Relaxed structures: amorphous Bi50Ta38Zr12 oxide

A learned potential made each cell by melting and quenching, and DFT then relaxed it at 0 K.

A cell of the glass, with its volume free (Bi17O66Ta13Zr4), relaxed in r2SCAN+rVV10:
100
Lattice="11.3716 0 0 0 11.3716 0 0 0 11.3716" pbc="T T T"
O 6.181 10.173 0.028
O 11.026 6.092 0.159
Bi 1.897 9.335 0.231
O 9.824 0.737 0.429
O 8.776 8.332 0.481
Zr 7.098 7.07 0.584
O 10.209 3.299 0.684
O 1.52 0.815 0.928
O 4.416 0.902 0.9
Bi 5.236 4.072 1.191
O 11.196 8.925 1.159
O 7.388 0.64 1.315
Bi 1.773 5.132 1.403
Ta 10.228 7.245 1.408
O 5.432 7.285 1.494
O 2.353 7.649 1.464
Ta 8.689 2.43 1.606
O 8.63 6.062 1.661
O 7.045 3.205 1.949
O 4.251 9.728 1.982
Bi 9.353 10.257 1.98
Ta 5.768 10.994 2.008
O 2.966 3.407 2.359
Bi 2.658 1.297 2.654
Ta 3.87 7.934 2.688
O 7.063 9.742 2.737
O 3.52 5.876 2.926
O 10.837 6.237 2.939
O 9.277 3.757 3.002
O 9.371 1.193 3.05
O 9.324 8.287 3.195
O 5.26 0.699 3.384
O 0.724 1.972 3.588
Ta 9.095 5.492 3.666
O 11.003 10.498 3.664
O 7.415 6.329 3.829
O 5.347 7.798 4.016
O 2.947 8.571 4.206
O 5.152 3.691 4.315
Ta 3.397 4.578 4.331
Zr 7.331 8.359 4.303
Ta 10.756 0.822 4.36
O 1.484 4.592 4.757
O 2.999 2.599 5.023
Bi 10.732 8.449 4.993
O 7.266 1.763 5.182
O 9.723 6.538 5.293
O 6.087 9.963 5.325
O 10.575 2.934 5.412
O 8.385 4.415 5.393
O 8.79 9.369 5.511
Bi 5.157 1.882 5.559
Ta 1.151 2.878 5.578
O 3.941 5.723 5.676
O 9.501 0.717 5.85
O 0.839 0.819 5.837
Bi 4.491 8.513 5.887
Ta 8.715 2.626 5.988
Bi 6.187 5.222 5.963
O 6.797 7.636 6.272
Bi 7.638 10.85 6.588
O 0.505 7.018 6.838
O 5.653 3.394 7.064
Bi 10.256 5.673 7.337
O 1.36 3.165 7.369
O 2.603 9.344 7.385
O 0.009 9.579 7.582
O 8.436 2.689 7.782
Bi 1.401 11.28 7.857
Ta 1.627 7.897 8.07
O 6.756 5.815 8.15
Zr 7.351 7.796 8.182
O 5.645 9.276 8.155
O 2.949 6.635 8.311
O 9.393 7.392 8.288
O 8.267 9.764 8.438
O 0.366 5.265 9.089
Bi 2.229 4.008 9.214
Bi 7.053 3.831 9.251
Bi 10.218 9.306 9.381
O 5.656 0.538 9.505
O 10.807 2.741 9.504
O 2.475 1.798 9.651
O 8.956 4.917 9.672
O 0.173 11.276 9.719
O 1.017 8.291 9.826
Bi 4.536 6.376 9.897
Ta 5.118 9.695 9.908
O 3.486 10.746 10.026
O 6.457 7.868 10.105
Ta 4.14 1.265 10.448
Ta 10.561 4.378 10.429
Bi 7.842 0.47 10.546
O 3.856 8.343 10.466
O 4.841 3.041 10.602
Zr 0.179 1.529 10.999
O 7.943 2.518 10.969
O 1.162 3.658 11.127
O 6.452 5.293 11.159
O 3.315 5.322 11.315

A cell of the glass, with its volume free (Bi17O66Ta13Zr4), relaxed in r2SCAN+rVV10:
100
Lattice="11.5923 0 0 0 11.5923 0 0 0 11.5923" pbc="T T T"
Bi 9.163 1.295 0.019
O 2.84 2.668 0.057
Bi 0.511 6.222 0.063
Ta 0.372 10.881 0.092
O 0.469 4.132 0.296
O 2.853 5.624 0.53
O 4.732 11.582 0.564
O 0.584 9.112 0.927
Bi 7.724 6.13 1.085
Bi 8.325 9.629 1.172
Bi 0.816 2.435 1.619
O 10.188 2.626 1.74
Bi 3.073 9.522 1.663
O 4.479 7.873 1.89
O 8.946 0.047 2.021
O 6.016 5.032 2.002
O 0.094 11.503 2.059
O 6.163 2.265 2.166
O 0.054 6.627 2.159
O 6.519 10.181 2.283
Zr 5.174 0.471 2.525
O 8.383 4.322 2.639
Bi 3.939 5.796 2.681
O 7.319 7.664 2.653
O 10.025 9.333 2.666
Ta 0.066 8.426 2.886
O 3.499 1.323 3.043
Ta 6.622 3.689 3.305
Ta 5.793 8.605 3.26
O 1.868 8.828 3.278
O 4.287 10.155 3.27
O 0.158 3.833 3.358
Ta 10.262 11.337 3.403
Ta 9.748 3.187 3.506
O 2.126 5.86 4.015
O 10.521 1.473 4.149
O 7.999 2.389 4.123
O 4.89 3.989 4.239
O 5.03 6.938 4.243
Ta 0.365 5.504 4.339
O 5.74 1.032 4.522
O 11.22 7.337 4.468
O 11.322 10.068 4.554
O 8.588 11.176 4.584
O 9.958 4.701 4.748
O 6.098 9.271 4.999
Bi 3.772 2.13 5.128
O 7.01 4.867 5.128
Ta 7.441 0.749 5.411
Bi 3.255 9.193 5.834
Zr 5.121 5.647 5.977
O 0.569 5.226 6.15
Bi 8.642 5.748 6.147
O 3.284 0.05 6.214
Bi 10.867 8.918 6.317
O 8.481 1.784 6.517
O 3.496 4.536 6.52
O 8.541 9.064 6.537
O 3.71 7.15 6.63
O 6.45 7.231 6.803
Ta 6.742 9.145 6.83
O 6.627 11.261 6.811
O 5.13 1.881 6.987
O 1.429 9.343 6.986
O 4.691 9.763 7.402
O 10.519 10.764 7.35
Bi 2.171 5.855 7.495
Ta 4.617 0.212 7.627
O 9.154 4.373 7.744
O 6.002 4.755 7.801
Bi 0.953 11.516 7.8
O 11.364 1.973 7.991
Zr 9.356 2.277 8.19
O 8.838 6.839 8.742
O 3.03 0.7 8.815
O 6.918 9.19 8.826
O 7.448 2.426 9.131
O 11.502 5.272 9.262
Bi 6.728 6.964 9.322
Bi 9.552 10.187 9.297
O 9.319 0.628 9.413
Ta 6.277 3.796 9.359
O 2.571 4.581 9.439
O 5.311 0.09 9.488
Ta 9.626 5.301 9.59
O 0.266 10.537 9.727
Bi 0.515 3.083 9.822
O 9.918 3.307 10.044
O 4.809 2.782 10.128
O 7.686 4.892 10.235
O 5.227 5.197 10.562
Bi 5.773 9.935 10.612
Zr 3.748 1.03 10.71
Ta 3.574 4.353 10.936
O 7.515 10.867 11.118
O 9.909 6.138 11.305
O 7.052 7.76 11.324
O 11.441 1.311 11.41
O 10.017 10.69 11.48
O 2.157 11.473 11.476

A cell of the glass, with its volume free (Bi17O66Ta13Zr4), relaxed in r2SCAN+rVV10:
100
Lattice="11.6312 0 0 0 11.6312 0 0 0 11.6312" pbc="T T T"
O 1.995 9.35 0.106
Bi 5.159 8.595 0.244
O 0.645 1.081 0.32
Bi 3.222 5.323 0.503
Bi 8.072 2.405 0.657
O 4.046 10.783 0.735
Ta 0.022 2.744 0.939
O 7.761 6.61 1.005
O 11.223 10.578 1.007
Zr 1.959 11.157 1.057
O 11.068 5.972 1.42
O 1.383 3.881 1.659
Bi 5.216 0.686 1.808
O 2.092 6.594 1.813
O 6.349 10.169 1.782
O 9.952 3.013 1.879
Bi 8.428 10.267 1.855
O 3.003 1.078 1.964
O 7.165 3.874 1.999
O 4.831 5.746 2.149
O 8.18 0.751 2.278
Bi 11.621 8.702 2.417
Bi 8.982 5.685 2.546
O 0.325 1.888 2.892
Ta 0.899 5.651 2.942
O 1.47 10.34 2.928
O 4.735 2.955 3.084
Ta 5.774 4.524 3.12
O 9.427 7.688 3.288
Bi 2.503 2.396 3.58
O 10.984 4.614 3.805
Ta 10.514 2.751 3.934
O 5.429 0.083 4.043
O 7.226 5.784 3.96
O 0.556 7.166 3.967
O 2.163 4.791 4.088
O 10.718 9.858 4.051
Bi 5.636 9.542 4.163
O 7.741 9.913 4.241
O 8.688 2.85 4.383
Bi 7.927 0.757 4.662
O 10.439 0.897 4.795
Zr 0.658 11.076 4.822
O 2.242 0.656 4.964
O 5.379 4.783 5.062
Bi 9.3 8.619 5.173
Bi 3.392 5.87 5.57
O 11.421 2.994 5.724
O 6.33 7.803 5.764
Ta 6.874 5.93 5.895
O 1.322 9.586 6.002
Bi 4.542 0.653 6.207
O 6.504 1.617 6.217
O 8.702 6.38 6.152
O 5.325 10.276 6.222
O 1.43 6.107 6.587
O 3.385 8.061 6.598
Bi 10.74 5.563 6.707
O 11.621 0.034 6.804
Ta 10.613 1.654 6.84
O 8.795 1.022 6.958
O 7.103 4.341 7.079
O 11.172 7.718 7.062
O 3.638 4.482 7.233
Ta 1.42 8.08 7.167
O 9.454 3.369 7.494
O 5.596 6.225 7.513
Ta 7.565 2.544 7.631
Bi 5.193 8.509 7.615
O 4.211 0.155 8.405
O 5.734 2.712 8.423
Ta 5.264 4.53 8.543
O 11.384 1.975 8.583
Bi 1.37 11.46 8.608
Bi 1.933 4.841 8.729
O 2.204 6.978 8.735
O 1.626 9.236 8.824
O 10.962 5.129 8.878
O 8.175 2.328 9.414
Zr 10.02 3.301 9.561
O 11.214 10.954 9.624
O 3.851 4.592 9.807
O 6.561 4.997 9.873
O 9.279 6.962 10.122
O 4.875 9.725 10.089
Ta 4.36 11.546 10.266
O 6.524 7.69 10.438
Ta 1.775 7.961 10.482
O 2.496 0.183 10.559
O 1.441 5.913 10.806
Ta 7.712 6.284 10.794
O 11.589 7.891 10.864
O 11.601 3.824 10.998
O 9.075 4.561 11.034
Zr 10.928 5.957 10.979
O 5.515 1.095 11.095
O 3.564 7.252 11.138
O 10.064 1.839 11.241
Ta 10.528 11.556 11.216
O 8.764 11.032 11.411

A cell of the glass, with its volume free (Bi17O66Ta13Zr4), relaxed in r2SCAN+rVV10:
100
Lattice="11.4593 0 0 0 11.4593 0 0 0 11.4593" pbc="T T T"
O 0.742 3.182 0.025
O 4.616 5.37 0.038
O 11.207 8.113 0.073
Ta 5.36 3.589 0.204
Bi 7.252 0.148 0.256
O 0.382 10.731 0.414
O 5.482 1.582 0.694
O 7.026 4.144 0.829
O 9.437 0.274 1.027
O 9.47 2.8 1.02
O 2.781 0.832 1.21
Bi 6.208 7.683 1.324
Bi 9.776 9.549 1.283
Ta 8.874 4.715 1.428
Zr 2.176 2.941 1.5
O 7.258 9.752 1.452
O 2.097 9.548 1.748
O 4.268 3.397 1.835
O 10.728 5.36 1.851
O 4.308 7.83 2.109
Ta 1.17 11.362 2.1
O 8.165 6.323 2.228
O 0.655 1.738 2.387
O 1.806 4.697 2.362
O 7.211 0.928 2.492
Zr 5.085 1.547 2.84
Bi 9.31 1.561 2.871
O 4.865 10.846 2.911
O 11.03 10.703 3.009
O 8.741 3.767 3.176
Ta 0.426 5.526 3.524
O 6.622 7.977 3.503
O 9.389 8.659 3.452
Bi 3.481 9.151 3.508
O 0.961 7.224 3.622
O 3.255 2.42 3.724
O 5.912 3.193 3.817
Bi 6.866 10.291 3.806
O 2.067 11.197 3.803
Bi 3.778 4.635 4.005
Ta 8.376 7.198 4.088
O 10.031 6.091 4.407
O 10.974 3.857 4.627
O 5.77 0.947 4.884
O 1.805 4.89 4.925
Bi 1.677 1.465 5.001
O 7.639 5.513 5.006
Bi 10.777 9.752 4.986
Ta 9.114 4.312 5.068
O 9.076 11.058 5.09
O 8.188 2.576 5.453
O 5.289 9.57 5.473
Ta 6.253 2.753 5.64
O 8.034 8.137 5.71
O 3.633 7.069 5.765
O 4.74 4.078 5.917
O 0.186 0.108 6.138
O 3.035 0.475 6.283
Bi 5.991 7.658 6.307
O 1.674 9.089 6.497
Zr 5.12 11.35 6.656
Bi 0.582 4.207 6.763
O 9.727 4.404 6.935
Ta 2.372 7.469 7.028
Bi 9.007 0.262 7.107
O 5.28 1.883 7.175
O 7.008 11.173 7.217
O 6.83 3.891 7.311
O 0.988 6.24 7.27
O 9.918 9.746 7.704
Bi 1.667 10.959 7.735
O 2.763 3.383 8.033
Zr 4.807 3.789 8.015
O 6.038 8.631 8.21
O 3.993 10.565 8.201
O 4.568 5.675 8.671
O 3.228 7.877 8.685
Bi 8.474 4.242 8.772
O 0.041 3.65 9.02
O 10.216 7.017 9.24
Ta 10.296 8.871 9.33
O 8.889 2.289 9.445
Ta 4.806 9.273 9.443
O 0.668 9.378 9.504
O 1.771 1.273 9.598
Ta 1.754 3.223 9.686
O 5.641 3.219 9.823
O 2.176 5.159 9.975
Ta 3.654 6.361 10.208
O 9.13 9.724 10.502
O 5.691 10.52 10.478
O 3.048 9.963 10.565
Bi 3.701 0.697 10.685
O 4.901 7.832 10.708
Bi 10.443 1.756 10.891
Bi 11.326 5.96 10.953
O 3.278 2.976 11.052
O 9.294 5.143 11.068
O 2.252 7.368 11.233
Ta 1.542 9.1 11.36

A cell of the glass, with its volume free (Bi17O66Ta13Zr4), relaxed in r2SCAN+rVV10:
100
Lattice="11.2607 0 0 0 11.2607 0 0 0 11.2607" pbc="T T T"
Ta 6.721 0.942 0.134
Bi 7.074 4.303 0.641
Ta 0.666 7.072 0.568
O 1.984 8.598 0.591
O 10.905 10.346 0.611
Ta 11.036 3.754 1.043
O 8.283 0.275 1.108
O 5.026 0.795 1.077
O 1.695 3.642 1.103
O 9.136 4.472 1.362
O 4.553 6.068 1.536
O 10.521 1.967 1.558
O 4.332 3.453 1.637
O 6.825 2.443 1.751
Ta 2.988 4.922 1.797
O 10.677 7.665 1.859
Bi 9.359 9.616 1.995
O 1.713 6.38 2.099
O 7.188 5.875 2.26
O 6.001 8.505 2.383
Ta 5.048 2.051 2.745
O 11.107 4.351 2.985
Ta 5.638 6.779 2.965
O 3.498 1.096 3.123
Bi 9.203 5.605 3.241
Bi 4.638 10.096 3.159
O 6.132 0.388 3.439
Bi 9.095 1.842 3.409
O 2.717 4.554 3.641
Bi 1.646 8.213 3.56
O 10.35 10.599 3.601
O 3.84 7.4 3.906
Bi 1.521 0.587 4.137
O 8.304 3.852 4.057
O 5.037 5.163 4.122
O 5.589 2.646 4.516
O 2.695 10.023 4.569
O 1.386 6.3 4.652
O 6.734 6.878 4.663
Zr 0.92 4.055 4.847
O 8.357 8.932 4.753
O 10.668 2.519 4.908
O 2.117 2.371 5.197
Ta 3.493 5.88 5.25
O 5.493 9.631 5.16
O 0.286 8.394 5.261
O 8.802 0.87 5.54
Bi 6.563 4.364 5.492
Bi 6.275 0.582 5.689
Bi 10.031 9.88 5.768
Ta 6.98 8.294 5.92
O 0.618 0.155 6.107
O 4.184 0.556 6.194
O 11.006 5.228 6.195
O 2.357 4.706 6.261
O 2.694 7.404 6.356
Ta 0.723 6.859 6.519
O 4.834 5.502 6.62
Ta 9.959 1.843 6.722
Bi 3.777 9.466 6.831
Bi 3.637 2.535 6.87
O 5.33 7.949 6.958
O 6.041 2.628 7.138
O 7.285 9.94 7.153
O 7.718 7.134 7.292
O 10.5 7.803 7.378
O 0.418 2.562 7.454
O 8.81 2.962 7.651
Zr 1.054 0.45 8.092
O 10.187 0.508 8.056
O 1.303 6.3 8.33
Zr 5.749 6.465 8.408
O 2.89 1.248 8.5
O 1.399 9.804 8.703
Zr 7.03 2.946 8.841
Bi 11.242 4.238 8.766
O 5.023 9.997 8.802
O 7.13 4.91 9.016
Bi 9.271 7.349 9.011
O 3.874 7.349 9.103
Ta 7.035 9.971 9.064
O 4.553 4.867 9.202
O 2.011 3.902 9.272
O 7.442 0.572 9.386
Ta 2.869 5.649 9.361
O 8.816 9.34 9.417
O 6.516 7.974 9.62
O 5.472 2.072 10.129
O 0.811 0.559 10.18
O 0.052 8.152 10.331
O 10.772 3.005 10.511
Bi 3.353 1.575 10.644
Ta 1.142 9.874 10.621
O 7.949 2.557 10.737
Bi 4.557 8.922 10.663
Bi 9.917 0.958 10.779
O 3.01 10.645 10.831
O 6.36 10.303 10.997
O 11.126 5.459 11.197
O 2.496 5.927 11.153

A cell of the glass, with its volume free (Bi17O66Ta13Zr4), relaxed in r2SCAN+rVV10:
100
Lattice="11.5289 0 0 0 11.5289 0 0 0 11.5289" pbc="T T T"
Bi 3.506 1.794 0.014
O 5.426 2.82 0.109
O 0.261 4.172 0.184
O 8.815 6.133 0.846
O 2.156 9.06 0.772
O 7.473 0.708 0.906
O 9.315 9.279 0.896
Ta 1.804 7.075 1.023
O 11.487 7.603 0.988
O 6.41 7.876 1.276
Ta 7.13 6.178 1.628
O 4.261 0.353 1.732
Ta 9.065 1.754 1.722
Bi 4.111 9.302 1.667
Bi 7.528 10.189 1.68
O 3.594 7.188 1.799
O 10.975 2.091 1.928
O 2.291 2.773 1.893
Ta 0.654 3.566 1.932
O 6.022 4.665 2.011
O 1.413 5.589 2.255
O 9.137 0.016 2.653
O 8.321 3.006 2.859
Bi 10.711 9.109 2.891
O 7.442 6.157 3.506
O 3.405 10.156 3.499
Ta 4.66 0.408 3.579
O 5.614 2.038 3.628
Zr 6.597 3.764 3.727
O 0.01 4.165 3.679
O 10.657 7.116 3.743
O 8.713 9.022 3.821
Bi 3.832 6.122 3.899
O 1.832 7.556 3.914
O 6.13 10.823 3.889
Ta 0.591 5.942 4.263
O 11.403 9.738 4.937
O 5.053 4.448 4.98
O 4.472 7.915 4.954
Bi 8.064 10.876 5.042
O 3.565 0.824 5.076
O 2.238 5.315 5.134
Bi 8.451 7.21 5.196
Bi 2.696 9.165 5.268
Bi 2.873 2.868 5.587
O 7.637 3.904 5.551
O 11.161 5.578 5.887
O 9.632 1.348 5.998
O 7.267 9.015 6.058
Bi 9.7 3.658 6.209
O 6.456 6.613 6.309
O 4.667 9.991 6.571
Ta 5.501 8.299 6.737
Ta 11.232 9.41 6.731
O 1.357 2.052 6.917
O 0.803 7.855 6.898
Bi 6 4.542 6.972
O 9.569 10.503 7.041
O 7.265 0.363 7.131
O 4.297 2.803 7.149
O 9.877 7.978 7.304
O 3.807 7.481 7.415
O 0.732 10.735 7.468
Bi 4.846 0.62 7.625
O 9.184 5.354 7.635
Ta 9.018 0.894 7.703
Zr 11.178 6.334 7.813
O 8.738 2.737 8.151
O 2.885 0.065 8.423
Ta 1.159 0.947 8.402
O 1.668 5.727 8.474
Bi 8.403 9.234 8.537
O 6.038 8.352 8.614
O 11.209 4.11 8.713
O 10.744 0.907 8.814
Ta 3.034 6.979 9.03
O 4.443 5.53 9.107
O 1.96 8.538 9.243
O 6.484 3.77 9.407
O 8.51 11.397 9.48
Bi 9.26 4.391 9.6
O 1.6 2.299 9.712
O 10.645 6.423 9.821
O 10.261 9.247 9.837
O 4.971 0.779 9.867
Zr 1.302 4.27 9.999
O 8.005 7.607 10.217
Bi 2.803 10.154 10.221
O 1.024 11.261 10.253
O 4.22 7.865 10.444
Bi 6.956 1.53 10.487
Ta 5.199 4.476 10.527
Ta 6.139 8.021 10.594
Bi 10.404 11.211 10.697
O 3.312 3.894 10.763
O 2.079 6.245 10.929
O 6.354 9.769 11.088
Zr 9.861 7.611 11.239
O 6.127 5.968 11.277
O 9.097 2.44 11.489
